Relaxed structures from a DFT study of Ruddlesden-Popper Sr3Ti2O7 with 1 Pb for Sr in 2 formula units; stress-free

They can include metastable forms, forms that only their symmetry keeps from distorting, and reference structures, such as a clean host or a free molecule. Many lattices were held, and may come from another functional. Learned potentials proposed many of the starting structures, and made any amorphous part.

A crystal, started in the Ruddlesden–Popper n = 2 structure (14 O, 1 Pb, 5 Sr and 4 Ti atoms), relaxed in PBEsol with the lattice free:
24
Lattice="3.8956 3.8844 0.0145 3.8981 -3.8869 0.0218 -1.9953 -1.9326 -10.1647" pbc="T T T"
Sr 3.809 -3.842 -10.119
O 1.893 -1.834 -10.107
Sr 3.811 0.04 -10.102
O 1.897 1.911 -10.107
O 1.87 -3.842 -8.213
O -0.067 -1.892 -8.163
O 3.825 -1.914 -8.155
Ti 1.872 -1.899 -8.121
Ti 5.769 -1.908 -8.143
O 1.89 0.039 -8.103
Sr 3.812 -3.845 -6.366
Sr 3.839 0.037 -6.362
O 1.872 -1.946 -6.17
O 5.751 -1.849 -6.192
O 3.943 -3.723 -3.876
O 3.952 -0.123 -3.872
Pb 5.662 -1.891 -3.772
Sr 1.917 -1.91 -3.692
Ti 3.838 -3.857 -1.923
O 1.953 -0.011 -1.874
Ti 3.832 0.044 -1.899
O 5.854 0.061 -1.854
O 3.917 1.971 -1.945
O 3.911 -1.919 -1.783

A crystal, started in the Ruddlesden–Popper n = 2 structure (14 O, 1 Pb, 5 Sr and 4 Ti atoms), relaxed in r2SCAN+rVV10 with the lattice free:
24
Lattice="3.8991 3.8888 0.0186 3.9011 -3.8909 0.0246 -2.0059 -1.9365 -10.2006" pbc="T T T"
Sr 3.807 -3.849 -10.147
O 1.88 -1.856 -10.14
Sr 3.811 0.039 -10.131
O 1.892 1.931 -10.14
O 1.863 -3.848 -8.224
O -0.079 -1.899 -8.189
Ti 1.866 -1.903 -8.153
O 3.816 -1.914 -8.187
Ti 5.765 -1.909 -8.166
O 1.875 0.037 -8.15
Sr 3.811 -3.851 -6.378
Sr 3.825 0.038 -6.375
O 1.866 -1.932 -6.195
O 5.736 -1.873 -6.214
O 3.95 -3.728 -3.879
O 3.967 -0.118 -3.877
Pb 5.664 -1.897 -3.782
Sr 1.912 -1.913 -3.706
Ti 3.843 -3.862 -1.919
O 1.959 -0.009 -1.882
Ti 3.838 0.041 -1.9
O 5.862 0.061 -1.851
O 3.919 1.973 -1.932
O 3.919 -1.92 -1.8

A crystal, started in the Ruddlesden–Popper n = 2 structure (14 O, 1 Pb, 5 Sr and 4 Ti atoms), relaxed in LDA with the lattice free:
24
Lattice="3.8569 3.8487 0.0138 3.8592 -3.851 0.0209 -1.9739 -1.915 -10.0682" pbc="T T T"
Sr 3.779 -3.808 -10.026
O 1.871 -1.811 -10.009
Sr 3.78 0.039 -10.009
O 1.874 1.888 -10.012
O 1.852 -3.807 -8.139
O -0.068 -1.875 -8.087
O 3.786 -1.896 -8.078
Ti 5.717 -1.89 -8.069
Ti 1.858 -1.882 -8.046
O 1.87 0.039 -8.022
Sr 3.777 -3.809 -6.306
Sr 3.804 0.037 -6.302
O 1.851 -1.931 -6.105
O 5.693 -1.828 -6.127
O 3.9 -3.685 -3.845
O 3.907 -0.123 -3.841
Sr 1.904 -1.894 -3.657
Pb 5.621 -1.876 -3.745
Ti 3.81 -3.823 -1.906
O 1.926 -0.007 -1.853
Ti 3.805 0.04 -1.884
O 3.876 1.954 -1.927
O 3.862 -1.9 -1.76
O 5.788 0.059 -1.836
